Relaxed surfaces of La4AuIn12 (Im-3m)

Miller indices refer to the conventional cell with roughly a = 9.7 Å. A slab's termination, or an adsorbate's site, needn't be the most stable one. Unless it was free, the lattice is the bulk crystal's, which may come from another functional.

A (111) slab (4 Au, 48 In and 16 La atoms), relaxed in r2SCAN with the first 34 atoms held:
68
Lattice="13.6333 0 0 6.8166 11.8067 0 0 0 25.6173" pbc="T T F"
In 1.995 1.152 10.603
In 11.639 1.152 10.603
In 6.817 9.504 10.603
In 5.112 0.984 10.84
In 8.521 0.984 10.84
In 3.408 3.936 10.84
La 6.817 3.936 10.84
In 10.225 3.936 10.84
La 13.633 3.936 10.84
In 5.112 6.887 10.84
In 8.521 6.887 10.84
La 10.225 9.839 10.84
La 17.042 9.839 10.84
In 11.639 6.72 11.077
In 15.628 6.72 11.077
In 13.633 10.174 11.077
Au 0 0 12.232
In 6.817 1.632 13.386
In 4.822 5.087 13.386
In 8.811 5.087 13.386
La 3.408 1.968 13.623
La 10.225 1.968 13.623
In 11.929 4.919 13.623
In 15.337 4.919 13.623
La 6.817 7.871 13.623
In 10.225 7.871 13.623
La 13.633 7.871 13.623
In 17.042 7.871 13.623
In 11.929 10.823 13.623
In 15.337 10.823 13.623
In 13.633 2.303 13.86
In 8.811 10.655 13.86
In 18.455 10.655 13.86
Au 6.817 3.936 15.014
In 13.633 5.832 7.593
In 11.867 8.891 7.593
In 15.4 8.891 7.593
In 3.405 0.059 7.956
In 10.229 0.059 7.956
In 1.754 2.919 7.956
In 11.88 2.919 7.956
In 5.165 8.829 7.956
In 8.468 8.829 7.956
La 10.24 5.912 8.119
La 17.026 5.912 8.119
La 13.633 11.789 8.119
La 0 0 8.228
In 4.915 2.838 8.164
In 8.719 2.838 8.164
In 6.817 6.132 8.164
Au 13.633 7.871 9.627
La 0 0 16.202
In 13.633 5.229 16.433
La 10.258 5.923 16.356
La 17.008 5.923 16.356
In 11.345 9.192 16.433
In 15.921 9.192 16.433
La 13.633 11.768 16.356
In 3.405 0.121 16.521
In 10.229 0.121 16.521
In 1.807 2.888 16.521
In 11.827 2.888 16.521
In 5.219 8.798 16.521
In 8.415 8.798 16.521
Au 13.633 7.871 16.817
In 4.992 2.882 16.872
In 8.641 2.882 16.872
In 6.817 6.042 16.872

A (110) slab (2 Au, 24 In and 8 La atoms), relaxed in r2SCAN with the first 13 atoms held:
34
Lattice="8.3486 0 0 -2.7829 7.8712 0 0 0 28.9828" pbc="T T F"
La 4.174 0 12.642
In 1.154 1.632 12.642
La -1.391 3.936 12.642
Au 2.783 3.936 12.642
In 4.412 6.239 12.642
In 6.957 0.984 14.346
In -1.391 6.887 14.346
In 4.412 2.784 14.637
In 1.154 5.087 14.637
In 4.174 0 16.05
La 1.391 1.968 16.05
In -1.391 3.936 16.05
La 4.174 5.903 16.05
In 6.927 1.005 7.988
In -1.361 6.866 7.988
In 4.174 0 8.951
In -1.391 3.936 8.951
La 1.405 1.988 9.399
La 4.16 5.884 9.399
In 4.495 2.725 10.494
In 1.071 5.146 10.494
In 6.962 0.981 11.044
In -1.396 6.89 11.044
In 6.623 1.22 17.439
In -1.058 6.651 17.439
In 4.078 3.02 17.805
In 1.488 4.851 17.805
Au 0 0 19.096
La 4.174 0 19.413
La -1.391 3.936 19.413
In 1.524 2.156 19.72
In 4.042 5.716 19.72
In 4.114 2.994 20.921
In 1.451 4.877 20.921

A (211) slab (3 Au, 36 In and 12 La atoms), relaxed in r2SCAN with the first 17 atoms held:
51
Lattice="8.3486 0 0 0 13.6333 0 0 0 26.4628" pbc="T T F"
La 1.391 0 11.756
Au 5.566 0 11.756
In 1.391 3.408 11.756
La 1.391 6.817 11.756
In 1.391 10.225 11.756
In 4.174 5.112 12.739
In 4.174 8.521 12.739
In 3.937 1.995 12.907
In 3.937 11.639 12.907
In 6.72 6.817 13.388
La 6.957 3.408 13.723
La 6.957 10.225 13.723
In 7.194 0 14.059
In 1.629 4.822 14.54
In 1.629 8.811 14.54
In 1.391 1.704 14.707
In 1.391 11.929 14.707
In 6.999 3.347 7.879
In 6.999 10.286 7.879
La 7.238 6.817 7.981
La 6.713 0 8.079
In 1.25 1.592 8.625
In 1.25 12.041 8.625
Au 2.402 6.817 8.663
In 1.184 4.5 8.758
In 1.184 9.134 8.758
In 3.732 0 9.271
La 4.155 3.355 9.822
La 4.155 10.278 9.822
In 4.644 6.817 10.072
In 7.205 1.982 10.662
In 7.049 5.043 10.741
In 7.049 8.591 10.741
In 7.205 11.651 10.662
La 4.2 0 15.628
In 4.193 3.422 15.634
La 4.185 6.817 15.648
In 4.193 10.212 15.634
Au 0.003 6.817 15.659
In 6.916 1.705 16.881
In 6.916 11.929 16.881
In 6.754 4.894 16.994
In 6.754 8.739 16.994
In 1.187 0 17.524
La 1.352 3.44 17.573
La 1.352 10.193 17.573
In 1.5 6.817 18.198
In 4.127 1.844 18.384
In 4.131 4.946 18.423
In 4.131 8.687 18.423
In 4.127 11.789 18.384

A (100) slab (3 Au, 36 In and 12 La atoms), relaxed in r2SCAN with the first 17 atoms held:
51
Lattice="9.6402 0 0 0 9.6402 0 0 0 28.101" pbc="T T F"
In 4.82 4.82 12.64
In 4.82 0 13.051
La 2.41 2.41 13.051
La 7.23 2.41 13.051
In 0 4.82 13.051
La 2.41 7.23 13.051
La 7.23 7.23 13.051
In 0 0 13.462
In 2.41 0 15.461
In 7.23 0 15.461
In 4.82 1.999 15.461
In 0 2.41 15.461
In 1.999 4.82 15.461
Au 4.82 4.82 15.461
In 7.641 4.82 15.461
In 0 7.23 15.461
In 4.82 7.641 15.461
In 0 0 7.855
In 4.82 0 8.302
La 2.361 2.361 8.285
La 7.279 2.361 8.285
In 0 4.82 8.302
La 2.361 7.279 8.285
La 7.279 7.279 8.285
In 4.82 4.82 8.453
In 2.781 0 10.64
In 6.859 0 10.64
In 4.82 2.412 10.565
In 0 2.781 10.64
In 2.412 4.82 10.565
In 7.228 4.82 10.565
In 0 6.859 10.64
In 4.82 7.228 10.565
Au 0 0 10.725
In 0 0 17.323
In 4.82 0 17.784
In 0 4.82 17.784
La 2.402 2.402 17.899
La 7.239 2.402 17.899
La 2.402 7.239 17.899
La 7.239 7.239 17.899
In 4.82 4.82 18.571
Au 0 0 19.989
In 4.82 2.079 20.242
In 2.079 4.82 20.242
In 7.562 4.82 20.242
In 4.82 7.562 20.242
In 2.675 0 20.459
In 6.965 0 20.459
In 0 2.675 20.459
In 0 6.965 20.459

A (111) slab (8 Au, 96 In and 32 La atoms), relaxed in r2SCAN with the first 66 atoms held:
136
Lattice="13.6333 0 0 0 23.6135 0 0 0 26.7715" pbc="T T F"
In 4.822 2.784 11.757
In 8.811 2.784 11.757
In 6.817 6.239 11.757
In 1.995 14.591 11.757
In 11.639 14.591 11.757
In 0 18.046 11.757
La 0 0 11.994
In 3.408 0 11.994
La 6.817 0 11.994
In 10.225 0 11.994
In 1.704 2.952 11.994
In 11.929 2.952 11.994
La 3.408 5.903 11.994
La 10.225 5.903 11.994
In 5.112 8.855 11.994
In 8.521 8.855 11.994
La 0 11.807 11.994
In 3.408 11.807 11.994
La 6.817 11.807 11.994
In 10.225 11.807 11.994
In 5.112 14.758 11.994
In 8.521 14.758 11.994
La 3.408 17.71 11.994
La 10.225 17.71 11.994
In 1.704 20.662 11.994
In 11.929 20.662 11.994
In 0 5.568 12.232
In 1.995 9.023 12.232
In 11.639 9.023 12.232
In 6.817 17.375 12.232
In 4.822 20.83 12.232
In 8.811 20.83 12.232
Au 6.817 3.936 13.386
Au 0 15.742 13.386
In 0 2.303 14.54
In 4.822 10.655 14.54
In 8.811 10.655 14.54
In 6.817 14.11 14.54
In 1.995 22.462 14.54
In 11.639 22.462 14.54
La 3.408 1.968 14.777
La 10.225 1.968 14.777
In 1.704 4.919 14.777
In 11.929 4.919 14.777
La 0 7.871 14.777
In 3.408 7.871 14.777
La 6.817 7.871 14.777
In 10.225 7.871 14.777
In 1.704 10.823 14.777
In 11.929 10.823 14.777
La 3.408 13.775 14.777
La 10.225 13.775 14.777
In 5.112 16.726 14.777
In 8.521 16.726 14.777
La 0 19.678 14.777
In 3.408 19.678 14.777
La 6.817 19.678 14.777
In 10.225 19.678 14.777
In 5.112 22.63 14.777
In 8.521 22.63 14.777
In 6.817 1.632 15.014
In 4.822 5.087 15.014
In 8.811 5.087 15.014
In 0 13.439 15.014
In 1.995 16.894 15.014
In 11.639 16.894 15.014
Au 0 -0.001 8.819
In 1.723 6.845 8.766
In 11.91 6.845 8.766
In 0 9.932 8.789
In 5.067 18.702 8.765
In 8.566 18.702 8.765
In 6.817 21.649 8.764
In 5.23 0.892 9.112
In 8.404 0.892 9.112
In 3.409 4.095 9.14
In 10.224 4.095 9.14
In 5.179 6.924 9.081
In 8.455 6.924 9.081
In 1.76 12.83 9.109
In 11.873 12.83 9.109
In 3.41 15.678 9.079
In 10.224 15.678 9.079
In 1.826 18.61 9.118
In 11.807 18.61 9.118
In 2.297 1.336 9.169
In 11.336 1.336 9.169
La 0 3.874 9.247
In 0 20.958 9.185
In 6.817 9.635 9.31
La 3.39 9.823 9.273
La 10.243 9.823 9.273
In 4.921 12.898 9.306
In 8.712 12.898 9.306
La 6.817 15.773 9.275
La 3.354 21.676 9.25
La 10.279 21.676 9.25
La 6.817 3.937 9.395
La 0 15.731 9.392
Au 0 7.88 10.807
Au 6.817 19.668 10.821
Au 0 0.01 15.951
Au 6.817 11.797 15.964
La 6.817 3.947 17.379
La 0 15.74 17.377
La 0 3.905 17.496
In 1.895 6.78 17.466
In 11.738 6.78 17.466
La 3.427 9.855 17.499
La 10.207 9.855 17.499
In 0 10.043 17.462
La 6.817 15.804 17.524
La 3.462 21.616 17.521
La 10.171 21.616 17.521
In 3.407 15.583 17.632
In 10.226 15.583 17.632
In 4.519 18.342 17.603
In 9.114 18.342 17.603
In 6.817 22.333 17.586
In 4.99 1.068 17.653
In 8.643 1.068 17.653
In 3.407 4 17.693
In 10.226 4 17.693
In 5.057 6.848 17.663
In 8.577 6.848 17.663
In 1.638 12.754 17.691
In 11.995 12.754 17.691
In 1.587 18.786 17.66
In 12.046 18.786 17.66
In 1.749 0.976 18.006
In 11.884 0.976 18.006
In 6.817 9.746 17.982
In 5.093 12.833 18.005
In 8.54 12.833 18.005
Au 6.817 19.679 17.953
In 0 21.642 18.008
